Relaxed structures from a DFT study of these cases:
- a single Cu adatom on θ-TaN(0001), with a full layer of NH in the places of the next N
- a 2-atom Cu cluster on θ-TaN(0001), with a full layer of NH in the places of the next N
- a 3-atom Cu cluster on θ-TaN(0001), with a full layer of NH in the places of the next N
- a 4-atom Cu cluster on θ-TaN(0001), with a full layer of NH in the places of the next N
- a 5-atom Cu cluster on θ-TaN(0001), with a full layer of NH in the places of the next N
- a 6-atom Cu cluster on θ-TaN(0001), with a full layer of NH in the places of the next N

They can include metastable forms and reference structures, such as a clean host or a free molecule. Learned potentials proposed many of the starting structures, and made any amorphous part.

A slab (Cu2H12N48Ta48, net moment 1 μB), relaxed in r2SCAN+rVV10 with the first 36 atoms held:
110
Lattice="10.1499 0 0 -5.0749 8.79 0 0 0 29.4" pbc="T T F"
Ta 0 0 2
Ta 5.075 0 2
Ta 2.537 1.465 2
Ta 7.612 1.465 2
Ta 0 2.93 2
Ta 5.075 2.93 2
Ta -2.538 4.395 2
Ta 2.537 4.395 2
Ta 0 5.86 2
Ta 5.075 5.86 2
Ta -2.538 7.325 2
Ta 2.537 7.325 2
N 3.383 0 3.44
N 8.458 0 3.44
N 0.846 1.465 3.44
N 5.921 1.465 3.44
N -1.692 2.93 3.44
N 3.383 2.93 3.44
N 0.846 4.395 3.44
N 5.921 4.395 3.44
N -1.692 5.86 3.44
N 3.383 5.86 3.44
N -4.229 7.325 3.44
N 0.846 7.325 3.44
Ta 0 0 4.88
Ta 5.075 0 4.88
Ta 2.537 1.465 4.88
Ta 7.612 1.465 4.88
Ta 0 2.93 4.88
Ta 5.075 2.93 4.88
Ta -2.538 4.395 4.88
Ta 2.537 4.395 4.88
Ta 0 5.86 4.88
Ta 5.075 5.86 4.88
Ta -2.538 7.325 4.88
Ta 2.537 7.325 4.88
N 3.383 0 6.315
N 8.46 0 6.317
N 0.846 1.465 6.315
N 5.922 1.466 6.314
N -1.693 2.931 6.314
N 3.382 2.928 6.317
N 0.845 4.396 6.314
N 5.92 4.394 6.314
N -1.693 5.862 6.317
N 3.382 5.859 6.314
N -4.229 7.325 6.315
N 0.847 7.324 6.314
Ta 0.005 0 7.773
Ta 5.075 0 7.766
Ta 2.535 1.46 7.773
Ta 7.616 1.465 7.768
Ta 0 2.93 7.766
Ta 5.073 2.927 7.768
Ta -2.54 4.398 7.768
Ta 2.535 4.392 7.768
Ta -0.002 5.863 7.768
Ta 5.075 5.86 7.766
Ta -2.54 7.33 7.773
Ta 2.541 7.325 7.768
N 3.391 0 9.179
N 8.466 0 9.178
N 0.842 1.472 9.179
N 5.924 1.459 9.172
N -1.688 2.936 9.172
N 3.379 2.923 9.178
N 0.839 4.395 9.172
N 5.914 4.395 9.172
N -1.696 5.867 9.178
N 3.387 5.854 9.172
N 0.849 7.331 9.172
N 5.917 7.318 9.179
Ta 5.092 0 10.625
Ta 7.633 1.45 10.637
Ta -0.009 2.945 10.625
Ta 5.052 2.92 10.637
Ta -2.535 4.42 10.637
Ta 2.54 4.37 10.637
Ta 5.066 5.845 10.625
Ta -0.023 5.87 10.637
Ta 2.558 7.34 10.637
Ta 0.005 0 10.655
Ta 2.534 1.46 10.655
Ta -2.541 7.33 10.655
N 3.425 0 11.913
N 8.455 0 11.877
N 0.825 1.502 11.914
N 5.937 1.476 11.861
N 3.384 2.932 11.877
N 8.44 2.939 11.861
N 0.847 4.415 11.861
N 5.921 4.375 11.861
N -1.691 5.858 11.877
N 3.365 5.851 11.861
N 0.862 7.314 11.861
N 5.899 7.288 11.914
H 3.803 0.001 12.864
H 8.452 0 12.89
H 5.953 1.491 12.873
H 0.636 1.83 12.864
H 3.386 2.935 12.89
H 8.419 2.945 12.873
H 0.852 4.436 12.873
H 5.927 4.354 12.873
H 3.344 5.845 12.873
H -1.689 5.855 12.89
H 5.71 6.959 12.864
H 0.878 7.299 12.873
Cu -3.385 8.789 13.082
Cu 1.694 0.002 15.315

A slab (Cu2H12N48Ta48), relaxed in RPBE with the first 36 atoms held:
110
Lattice="10.1499 0 0 -5.0749 8.79 0 0 0 29.4" pbc="T T F"
Ta 0 0 2
Ta 5.075 0 2
Ta 2.537 1.465 2
Ta 7.612 1.465 2
Ta 0 2.93 2
Ta 5.075 2.93 2
Ta -2.538 4.395 2
Ta 2.537 4.395 2
Ta 0 5.86 2
Ta 5.075 5.86 2
Ta -2.538 7.325 2
Ta 2.537 7.325 2
N 3.383 0 3.44
N 8.458 0 3.44
N 0.846 1.465 3.44
N 5.921 1.465 3.44
N -1.692 2.93 3.44
N 3.383 2.93 3.44
N 0.846 4.395 3.44
N 5.921 4.395 3.44
N -1.692 5.86 3.44
N 3.383 5.86 3.44
N -4.229 7.325 3.44
N 0.846 7.325 3.44
Ta 0 0 4.88
Ta 5.075 0 4.88
Ta 2.537 1.465 4.88
Ta 7.612 1.465 4.88
Ta 0 2.93 4.88
Ta 5.075 2.93 4.88
Ta -2.538 4.395 4.88
Ta 2.537 4.395 4.88
Ta 0 5.86 4.88
Ta 5.075 5.86 4.88
Ta -2.538 7.325 4.88
Ta 2.537 7.325 4.88
N 3.382 0 6.337
N 8.46 0 6.337
N 0.846 1.464 6.337
N 5.922 1.465 6.335
N -1.692 2.931 6.334
N 3.382 2.928 6.337
N 0.845 4.396 6.335
N 5.92 4.394 6.335
N -1.693 5.862 6.337
N 3.382 5.859 6.334
N -4.229 7.326 6.337
N 0.846 7.325 6.335
Ta 0.003 0 7.819
Ta 5.075 0 7.811
Ta 2.535 1.462 7.819
Ta 7.615 1.465 7.813
Ta -0.001 2.931 7.811
Ta 5.073 2.927 7.813
Ta -2.539 4.397 7.813
Ta 2.535 4.393 7.813
Ta -0.001 5.863 7.813
Ta 5.074 5.859 7.811
Ta -2.539 7.328 7.819
Ta 2.54 7.325 7.813
N 3.388 0 9.247
N 8.469 0 9.246
N 0.843 1.469 9.247
N 5.927 1.464 9.236
N -1.694 2.936 9.237
N 3.378 2.921 9.246
N 0.842 4.4 9.236
N 5.917 4.39 9.236
N -1.697 5.869 9.246
N 3.381 5.854 9.237
N 0.852 7.326 9.237
N 5.918 7.321 9.247
Ta 5.092 0 10.708
Ta 7.623 1.466 10.724
Ta -0.009 2.945 10.708
Ta 5.07 2.92 10.724
Ta 2.531 4.386 10.724
Ta 7.606 4.404 10.725
Ta 5.066 5.845 10.708
Ta -0.005 5.87 10.724
Ta 2.548 7.324 10.725
Ta 0.003 0 10.75
Ta 2.536 1.462 10.75
Ta -2.539 7.328 10.75
N 3.419 0 12.024
N 8.45 0 11.991
N 0.828 1.496 12.024
N 5.926 1.464 11.976
N -1.694 2.935 11.976
N 3.387 2.937 11.991
N 0.842 4.4 11.976
N 5.917 4.39 11.976
N -1.688 5.853 11.991
N 3.381 5.855 11.976
N 0.851 7.326 11.976
N 5.903 7.294 12.025
H 3.8 0.001 12.978
H 8.45 0 13.009
H 5.941 1.466 12.994
H 0.638 1.827 12.977
H 3.387 2.937 13.009
H 8.447 2.947 12.994
H 0.836 4.413 12.994
H 5.911 4.377 12.994
H 3.372 5.843 12.994
H -1.688 5.853 13.009
H 5.711 6.961 12.977
H 0.866 7.324 12.994
Cu -3.385 8.788 13.381
Cu 1.694 0.002 15.674

A slab (Cu3H12N48Ta48), relaxed in PBEsol with the first 36 atoms held:
111
Lattice="10.1499 0 0 -5.0749 8.79 0 0 0 29.4" pbc="T T F"
Ta 0 0 2
Ta 5.075 0 2
Ta 2.537 1.465 2
Ta 7.612 1.465 2
Ta 0 2.93 2
Ta 5.075 2.93 2
Ta -2.538 4.395 2
Ta 2.537 4.395 2
Ta 0 5.86 2
Ta 5.075 5.86 2
Ta -2.538 7.325 2
Ta 2.537 7.325 2
N 3.383 0 3.44
N 8.458 0 3.44
N 0.846 1.465 3.44
N 5.921 1.465 3.44
N -1.692 2.93 3.44
N 3.383 2.93 3.44
N 0.846 4.395 3.44
N 5.921 4.395 3.44
N -1.692 5.86 3.44
N 3.383 5.86 3.44
N -4.229 7.325 3.44
N 0.846 7.325 3.44
Ta 0 0 4.88
Ta 5.075 0 4.88
Ta 2.537 1.465 4.88
Ta 7.612 1.465 4.88
Ta 0 2.93 4.88
Ta 5.075 2.93 4.88
Ta -2.538 4.395 4.88
Ta 2.537 4.395 4.88
Ta 0 5.86 4.88
Ta 5.075 5.86 4.88
Ta -2.538 7.325 4.88
Ta 2.537 7.325 4.88
N 3.382 -0.001 6.309
N 8.459 -0.001 6.306
N 0.847 1.464 6.307
N 5.919 1.465 6.307
N -1.692 2.932 6.306
N 3.383 2.93 6.31
N 0.847 4.397 6.308
N 5.92 4.395 6.31
N -1.692 5.861 6.309
N 3.384 5.859 6.309
N -4.229 7.324 6.309
N 0.846 7.325 6.308
Ta 5.073 0 7.757
Ta 2.538 1.464 7.759
Ta 7.611 1.465 7.751
Ta 0.001 2.931 7.751
Ta 5.074 2.93 7.76
Ta -2.539 4.396 7.757
Ta 2.539 4.395 7.76
Ta 0 5.861 7.759
Ta 5.075 5.859 7.76
Ta -2.538 7.325 7.761
Ta 2.538 7.324 7.756
Ta -5.074 8.789 7.756
N 8.458 0.002 9.149
N 0.844 1.463 9.149
N -1.692 2.931 9.145
N 5.922 1.466 9.151
N 3.383 2.928 9.162
N 0.846 4.397 9.152
N 5.921 4.391 9.158
N -1.689 5.858 9.161
N 3.383 5.86 9.158
N -4.231 7.326 9.159
N 0.847 7.325 9.155
N -1.694 8.789 9.158
Ta 0 0.002 10.615
Ta 5.076 0 10.612
Ta 2.534 1.458 10.622
Ta 7.612 1.472 10.6
Ta 0.001 2.93 10.593
Ta 5.073 2.927 10.624
Ta 2.537 4.396 10.623
Ta 7.609 4.392 10.616
Ta 0.003 5.861 10.627
Ta 5.074 5.859 10.618
Ta -2.539 7.322 10.62
Ta 2.54 7.328 10.609
N 8.455 0.004 11.823
N 0.839 1.475 11.829
N 5.921 1.455 11.829
N -1.681 2.935 11.816
N 3.375 2.927 11.846
N 0.844 4.389 11.838
N 5.918 4.399 11.843
N -1.689 5.858 11.845
N 3.384 5.863 11.842
N 0.853 7.339 11.839
N 5.918 7.321 11.842
N -1.689 8.787 11.843
H 3.409 0.014 12.864
H 8.35 0.061 12.862
H 6.034 1.379 12.864
H 0.73 1.58 12.86
H -1.558 2.889 12.857
H 3.357 2.92 12.868
H 0.761 4.281 12.867
H 5.94 4.376 12.863
H -1.667 5.826 12.866
H 3.358 5.896 12.862
H 0.907 7.409 12.868
H 5.893 7.359 12.862
Cu 8.453 1.539 14.589
Cu 6.677 0.155 14.688
Cu 0.095 2.905 14.683

A slab (Cu3H12N48Ta48), relaxed in PBEsol with the first 36 atoms held:
111
Lattice="10.1499 0 0 -5.0749 8.79 0 0 0 29.4" pbc="T T F"
Ta 0 0 2
Ta 5.075 0 2
Ta 2.537 1.465 2
Ta 7.612 1.465 2
Ta 0 2.93 2
Ta 5.075 2.93 2
Ta -2.538 4.395 2
Ta 2.537 4.395 2
Ta 0 5.86 2
Ta 5.075 5.86 2
Ta -2.538 7.325 2
Ta 2.537 7.325 2
N 3.383 0 3.44
N 8.458 0 3.44
N 0.846 1.465 3.44
N 5.921 1.465 3.44
N -1.692 2.93 3.44
N 3.383 2.93 3.44
N 0.846 4.395 3.44
N 5.921 4.395 3.44
N -1.692 5.86 3.44
N 3.383 5.86 3.44
N -4.229 7.325 3.44
N 0.846 7.325 3.44
Ta 0 0 4.88
Ta 5.075 0 4.88
Ta 2.537 1.465 4.88
Ta 7.612 1.465 4.88
Ta 0 2.93 4.88
Ta 5.075 2.93 4.88
Ta -2.538 4.395 4.88
Ta 2.537 4.395 4.88
Ta 0 5.86 4.88
Ta 5.075 5.86 4.88
Ta -2.538 7.325 4.88
Ta 2.537 7.325 4.88
N 8.457 0.001 6.309
N 0.845 1.465 6.307
N 5.921 1.464 6.309
N 3.385 2.93 6.306
N 8.457 2.93 6.309
N 0.845 4.395 6.307
N 5.921 4.396 6.309
N -1.692 5.859 6.309
N 3.384 5.862 6.308
N -4.229 7.325 6.309
N 0.846 7.325 6.309
N -1.691 8.788 6.308
Ta 5.075 -0.001 7.76
Ta 10.148 0 7.758
Ta 2.538 1.464 7.752
Ta 7.612 1.465 7.76
Ta -0.002 2.93 7.757
Ta 5.076 2.93 7.758
Ta -2.538 4.395 7.76
Ta 2.538 4.396 7.752
Ta -0.001 5.86 7.758
Ta 5.075 5.861 7.76
Ta -2.538 7.324 7.759
Ta 2.537 7.326 7.759
N 0.846 1.467 9.149
N 3.384 2.93 9.145
N 0.846 4.393 9.15
N 3.384 -0.001 9.151
N 8.458 0.001 9.158
N 5.917 1.463 9.16
N -1.69 2.93 9.158
N 5.917 4.397 9.159
N -1.692 5.859 9.158
N 3.384 5.86 9.151
N -4.23 7.326 9.159
N 0.845 7.324 9.159
Ta -0.002 0.006 10.616
Ta 2.54 1.465 10.595
Ta 7.611 1.466 10.618
Ta 0.001 2.93 10.618
Ta 5.075 2.93 10.616
Ta 2.541 4.394 10.596
Ta 7.611 4.394 10.618
Ta -0.002 5.854 10.615
Ta 5.073 5.864 10.626
Ta -2.538 7.326 10.618
Ta 2.537 7.324 10.618
Ta -0.002 8.785 10.626
N 3.376 0.001 11.833
N 8.456 0.002 11.842
N 0.857 1.463 11.826
N 5.921 1.465 11.844
N 3.38 2.929 11.817
N 8.455 2.93 11.841
N 0.857 4.397 11.826
N 5.922 4.395 11.843
N -1.693 5.858 11.842
N 3.376 5.86 11.833
N -4.224 7.336 11.844
N 0.851 7.314 11.843
H 3.286 0.115 12.867
H 0.996 1.455 12.863
H 5.89 1.463 12.864
H -1.645 2.929 12.861
H 3.289 2.924 12.857
H 0.994 4.411 12.862
H 5.89 4.397 12.864
H 3.282 5.75 12.868
H -1.669 5.872 12.863
H 0.864 7.272 12.867
H -4.213 7.378 12.867
H 3.404 8.777 12.863
Cu 2.103 2.979 14.647
Cu 2.174 0.727 14.728
Cu 2.168 5.231 14.727

A slab (Cu3H12N48Ta48), relaxed in PBEsol with the first 36 atoms held:
111
Lattice="10.1499 0 0 -5.0749 8.79 0 0 0 29.4" pbc="T T F"
Ta 0 0 2
Ta 5.075 0 2
Ta 2.537 1.465 2
Ta 7.612 1.465 2
Ta 0 2.93 2
Ta 5.075 2.93 2
Ta -2.538 4.395 2
Ta 2.537 4.395 2
Ta 0 5.86 2
Ta 5.075 5.86 2
Ta -2.538 7.325 2
Ta 2.537 7.325 2
N 3.383 0 3.44
N 8.458 0 3.44
N 0.846 1.465 3.44
N 5.921 1.465 3.44
N -1.692 2.93 3.44
N 3.383 2.93 3.44
N 0.846 4.395 3.44
N 5.921 4.395 3.44
N -1.692 5.86 3.44
N 3.383 5.86 3.44
N -4.229 7.325 3.44
N 0.846 7.325 3.44
Ta 0 0 4.88
Ta 5.075 0 4.88
Ta 2.537 1.465 4.88
Ta 7.612 1.465 4.88
Ta 0 2.93 4.88
Ta 5.075 2.93 4.88
Ta -2.538 4.395 4.88
Ta 2.537 4.395 4.88
Ta 0 5.86 4.88
Ta 5.075 5.86 4.88
Ta -2.538 7.325 4.88
Ta 2.537 7.325 4.88
N 3.382 0.001 6.308
N 0.844 1.467 6.309
N 5.92 1.464 6.307
N -1.692 2.931 6.31
N 3.383 2.93 6.307
N 0.844 4.396 6.311
N 5.923 4.395 6.309
N -1.69 5.859 6.311
N 3.384 5.86 6.308
N -4.229 7.325 6.307
N 0.844 7.322 6.31
N 3.383 8.789 6.307
Ta -0.002 0.002 7.755
Ta 2.535 1.47 7.756
Ta 7.611 1.463 7.755
Ta -0.004 2.934 7.764
Ta 5.077 2.93 7.755
Ta -2.533 4.394 7.764
Ta 2.537 4.397 7.755
Ta -0.001 5.858 7.769
Ta 5.08 5.861 7.756
Ta -2.536 7.326 7.755
Ta 2.535 7.321 7.756
Ta -0.003 8.786 7.756
N 3.381 0.007 9.154
N 0.838 1.477 9.162
N 5.919 1.457 9.153
N 3.387 2.934 9.152
N 8.453 2.921 9.168
N 0.841 4.402 9.178
N 5.934 4.394 9.162
N -1.683 5.86 9.178
N 3.39 5.862 9.154
N -4.229 7.33 9.152
N 0.838 7.312 9.171
N 3.377 8.785 9.153
Ta 10.144 0.004 10.607
Ta 7.6 1.443 10.6
Ta 2.533 1.474 10.612
Ta -0.009 2.922 10.635
Ta 5.081 2.928 10.607
Ta 2.551 4.402 10.593
Ta 7.61 4.384 10.633
Ta 5.084 5.861 10.612
Ta -2.538 7.341 10.593
Ta 2.54 7.314 10.608
Ta -0.012 8.787 10.608
Ta 0.004 5.867 10.668
N 3.374 0.008 11.838
N 0.85 1.452 11.849
N 5.915 1.461 11.845
N 3.387 2.932 11.836
N 5.908 4.393 11.849
N 3.394 5.856 11.838
N -4.23 7.329 11.836
N 3.382 8.782 11.845
N 8.435 2.893 11.932
N 0.902 4.348 11.893
N -1.763 5.886 11.891
N 0.882 7.391 11.955
H 8.138 2.395 12.787
H 1.279 4.228 12.845
H -2.055 6.13 12.848
H 1.199 7.912 12.8
H 0.848 1.45 12.87
H 5.868 1.484 12.866
H 3.409 2.929 12.857
H 5.908 4.39 12.869
H 3.385 5.855 12.86
H -4.241 7.346 12.857
H -1.697 8.787 12.86
H 3.428 8.756 12.866
Cu -0.924 4.227 13.119
Cu 0.22 6.264 13.392
Cu -0.468 5.071 15.218

A slab (Cu3H12N48Ta48, net moment 0.2 μB), relaxed in r2SCAN+rVV10 with the first 36 atoms held:
111
Lattice="10.1499 0 0 -5.0749 8.79 0 0 0 29.4" pbc="T T F"
Ta 0 0 2
Ta 5.075 0 2
Ta 2.537 1.465 2
Ta 7.612 1.465 2
Ta 0 2.93 2
Ta 5.075 2.93 2
Ta -2.538 4.395 2
Ta 2.537 4.395 2
Ta 0 5.86 2
Ta 5.075 5.86 2
Ta -2.538 7.325 2
Ta 2.537 7.325 2
N 3.383 0 3.44
N 8.458 0 3.44
N 0.846 1.465 3.44
N 5.921 1.465 3.44
N -1.692 2.93 3.44
N 3.383 2.93 3.44
N 0.846 4.395 3.44
N 5.921 4.395 3.44
N -1.692 5.86 3.44
N 3.383 5.86 3.44
N -4.229 7.325 3.44
N 0.846 7.325 3.44
Ta 0 0 4.88
Ta 5.075 0 4.88
Ta 2.537 1.465 4.88
Ta 7.612 1.465 4.88
Ta 0 2.93 4.88
Ta 5.075 2.93 4.88
Ta -2.538 4.395 4.88
Ta 2.537 4.395 4.88
Ta 0 5.86 4.88
Ta 5.075 5.86 4.88
Ta -2.538 7.325 4.88
Ta 2.537 7.325 4.88
N 3.382 -0.001 6.315
N 8.459 0 6.316
N 0.846 1.465 6.314
N 5.919 1.465 6.315
N -1.692 2.931 6.314
N 3.383 2.93 6.316
N 0.846 4.396 6.315
N 5.92 4.395 6.315
N -1.692 5.86 6.316
N 3.384 5.86 6.315
N -4.229 7.324 6.316
N 0.846 7.325 6.315
Ta 2.538 1.464 7.77
Ta 7.61 1.465 7.764
Ta 0.001 2.932 7.764
Ta 5.074 2.931 7.77
Ta -2.539 4.396 7.769
Ta 2.539 4.395 7.77
Ta 0 5.861 7.77
Ta 5.075 5.859 7.772
Ta -2.537 7.324 7.771
Ta 2.538 7.324 7.769
Ta -5.074 8.788 7.768
Ta -0.002 8.789 7.77
N 3.386 0 9.177
N 0.845 1.47 9.17
N 5.917 1.46 9.169
N -1.687 2.934 9.166
N 3.382 2.929 9.175
N 0.842 4.389 9.166
N 5.919 4.396 9.177
N -1.69 5.857 9.175
N 3.389 5.863 9.178
N 0.846 7.332 9.176
N 5.917 7.322 9.175
N 3.382 8.785 9.161
Ta 5.068 0.002 10.645
Ta 2.542 1.475 10.641
Ta 7.597 1.455 10.625
Ta 0.01 2.95 10.63
Ta 5.052 2.927 10.646
Ta -2.531 4.406 10.64
Ta 2.547 4.386 10.643
Ta -0.01 5.865 10.644
Ta 5.08 5.855 10.647
Ta -2.528 7.304 10.643
Ta 2.551 7.344 10.64
Ta 5.071 8.772 10.641
N 8.469 0.031 11.844
N 0.828 1.46 11.849
N 8.46 2.912 11.841
N 5.935 1.473 11.856
N 3.371 2.93 11.869
N 0.857 4.411 11.857
N 5.928 4.378 11.868
N -1.687 5.855 11.868
N 3.373 5.867 11.868
N -4.223 7.337 11.865
N 0.859 7.324 11.866
N -1.712 8.787 11.869
H 3.342 0.014 12.882
H 8.407 0.119 12.875
H 0.758 1.529 12.873
H 6.066 1.461 12.876
H -1.638 2.85 12.867
H 3.347 2.925 12.882
H 0.802 4.324 12.881
H 5.953 4.337 12.88
H -1.664 5.825 12.879
H 3.331 5.889 12.88
H 0.898 7.323 12.883
H -4.247 7.414 12.875
Cu 7.059 0.393 14.721
Cu 8.932 1.654 14.719
Cu 0.584 3.008 14.784

A slab (Cu3H12N48Ta48), relaxed in RPBE with the first 36 atoms held:
111
Lattice="10.1499 0 0 -5.0749 8.79 0 0 0 29.4" pbc="T T F"
Ta 0 0 2
Ta 5.075 0 2
Ta 2.537 1.465 2
Ta 7.612 1.465 2
Ta 0 2.93 2
Ta 5.075 2.93 2
Ta -2.538 4.395 2
Ta 2.537 4.395 2
Ta 0 5.86 2
Ta 5.075 5.86 2
Ta -2.538 7.325 2
Ta 2.537 7.325 2
N 3.383 0 3.44
N 8.458 0 3.44
N 0.846 1.465 3.44
N 5.921 1.465 3.44
N -1.692 2.93 3.44
N 3.383 2.93 3.44
N 0.846 4.395 3.44
N 5.921 4.395 3.44
N -1.692 5.86 3.44
N 3.383 5.86 3.44
N -4.229 7.325 3.44
N 0.846 7.325 3.44
Ta 0 0 4.88
Ta 5.075 0 4.88
Ta 2.537 1.465 4.88
Ta 7.612 1.465 4.88
Ta 0 2.93 4.88
Ta 5.075 2.93 4.88
Ta -2.538 4.395 4.88
Ta 2.537 4.395 4.88
Ta 0 5.86 4.88
Ta 5.075 5.86 4.88
Ta -2.538 7.325 4.88
Ta 2.537 7.325 4.88
N 8.458 0 6.334
N 0.846 1.464 6.335
N 5.92 1.465 6.335
N -1.692 2.931 6.334
N 3.383 2.93 6.336
N 0.847 4.396 6.335
N 5.92 4.395 6.336
N -1.692 5.861 6.336
N 3.384 5.86 6.336
N -4.229 7.324 6.336
N 0.846 7.325 6.335
N -1.692 8.789 6.336
Ta 5.074 -0.001 7.814
Ta 2.538 1.464 7.814
Ta 7.612 1.465 7.812
Ta 0.001 2.93 7.81
Ta 5.074 2.93 7.815
Ta -2.538 4.396 7.814
Ta 2.538 4.395 7.815
Ta 0.001 5.861 7.815
Ta 5.075 5.86 7.816
Ta -2.538 7.324 7.816
Ta 2.538 7.325 7.814
Ta -5.074 8.789 7.814
N 3.383 0 9.24
N 8.458 0.001 9.238
N 0.845 1.466 9.237
N 5.92 1.464 9.237
N -1.69 2.931 9.234
N 3.382 2.929 9.242
N 0.846 4.395 9.238
N 5.922 4.393 9.241
N -1.689 5.858 9.241
N 3.384 5.86 9.241
N -4.229 7.325 9.24
N 0.848 7.326 9.24
Ta 5.075 0 10.726
Ta 2.535 1.461 10.729
Ta 7.611 1.467 10.717
Ta 0 2.932 10.716
Ta 5.073 2.929 10.731
Ta -2.537 4.396 10.727
Ta 2.538 4.396 10.729
Ta 0.004 5.861 10.731
Ta 5.077 5.859 10.729
Ta -2.537 7.324 10.73
Ta 2.542 7.325 10.727
Ta -5.074 8.789 10.726
N 8.456 0.006 11.972
N 0.841 1.47 11.971
N 5.921 1.463 11.97
N -1.69 2.93 11.963
N 3.378 2.929 11.98
N 0.847 4.392 11.974
N 5.921 4.395 11.981
N -1.689 5.86 11.981
N 3.386 5.86 11.981
N -4.229 7.324 11.981
N 0.849 7.33 11.978
N -1.69 8.789 11.981
H 3.4 0.018 12.999
H 8.424 0.057 12.993
H 5.977 1.441 12.996
H 0.793 1.526 12.993
H -1.657 2.895 12.986
H 3.37 2.923 12.999
H 0.808 4.333 12.996
H 5.936 4.37 12.999
H -1.677 5.842 12.999
H 3.374 5.87 12.999
H -4.239 7.347 12.998
H 0.86 7.357 12.998
Cu 8.549 1.783 15.431
Cu 0.425 2.917 15.501
Cu 6.501 0.703 15.56

A slab (Cu3H12N48Ta48, net moment 2 μB), relaxed in r2SCAN+rVV10 with the first 36 atoms held:
111
Lattice="10.1499 0 0 -5.0749 8.79 0 0 0 29.4" pbc="T T F"
Ta 0 0 2
Ta 5.075 0 2
Ta 2.537 1.465 2
Ta 7.612 1.465 2
Ta 0 2.93 2
Ta 5.075 2.93 2
Ta -2.538 4.395 2
Ta 2.537 4.395 2
Ta 0 5.86 2
Ta 5.075 5.86 2
Ta -2.538 7.325 2
Ta 2.537 7.325 2
N 3.383 0 3.44
N 8.458 0 3.44
N 0.846 1.465 3.44
N 5.921 1.465 3.44
N -1.692 2.93 3.44
N 3.383 2.93 3.44
N 0.846 4.395 3.44
N 5.921 4.395 3.44
N -1.692 5.86 3.44
N 3.383 5.86 3.44
N -4.229 7.325 3.44
N 0.846 7.325 3.44
Ta 0 0 4.88
Ta 5.075 0 4.88
Ta 2.537 1.465 4.88
Ta 7.612 1.465 4.88
Ta 0 2.93 4.88
Ta 5.075 2.93 4.88
Ta -2.538 4.395 4.88
Ta 2.537 4.395 4.88
Ta 0 5.86 4.88
Ta 5.075 5.86 4.88
Ta -2.538 7.325 4.88
Ta 2.537 7.325 4.88
N 3.382 0.001 6.314
N 8.458 -0.001 6.314
N 0.845 1.467 6.316
N 5.92 1.464 6.313
N -1.691 2.931 6.315
N 3.383 2.93 6.314
N 0.844 4.396 6.316
N 5.923 4.395 6.314
N -1.69 5.86 6.317
N 3.384 5.86 6.313
N -4.229 7.326 6.314
N 0.844 7.322 6.315
Ta 10.147 0.002 7.767
Ta 2.537 1.47 7.769
Ta 7.611 1.463 7.766
Ta -0.003 2.933 7.776
Ta 5.078 2.93 7.766
Ta -2.533 4.394 7.774
Ta 2.537 4.398 7.766
Ta 0 5.858 7.778
Ta 5.079 5.861 7.768
Ta -2.535 7.324 7.767
Ta 2.535 7.321 7.767
Ta -0.002 8.787 7.768
N 3.385 0.007 9.173
N 0.837 1.479 9.182
N 5.918 1.457 9.171
N 3.385 2.933 9.169
N 8.454 2.921 9.183
N 0.842 4.4 9.193
N 5.933 4.396 9.177
N -1.685 5.861 9.19
N 3.39 5.862 9.171
N -4.229 7.327 9.17
N 0.839 7.314 9.184
N 3.379 8.785 9.17
Ta 10.126 0.004 10.633
Ta 7.598 1.444 10.624
Ta 2.542 1.491 10.64
Ta 5.084 2.932 10.631
Ta 2.55 4.408 10.617
Ta 5.085 5.861 10.638
Ta -2.526 7.325 10.619
Ta 2.535 7.314 10.632
Ta -0.008 8.785 10.637
Ta -0.011 2.922 10.661
Ta 7.614 4.383 10.653
Ta 0.007 5.862 10.687
N 3.36 0.011 11.861
N 0.857 1.441 11.873
N 5.912 1.465 11.871
N 3.389 2.936 11.863
N 0.894 4.35 11.922
N 5.912 4.398 11.875
N -1.755 5.881 11.91
N 3.395 5.86 11.866
N -4.221 7.343 11.859
N 3.379 8.784 11.872
N 8.435 2.905 11.963
N 0.873 7.389 11.986
H 8.103 2.411 12.797
H 1.311 4.234 12.845
H 1.236 7.87 12.82
H 3.343 0.001 12.874
H 0.871 1.416 12.885
H 5.862 1.48 12.883
H 3.406 2.913 12.875
H 5.907 4.391 12.887
H 3.397 5.855 12.88
H -2.073 6.084 12.856
H -4.221 7.374 12.871
H 3.449 8.764 12.883
Cu -0.883 4.152 13.237
Cu 0.167 6.251 13.424
Cu -0.482 5.102 15.291
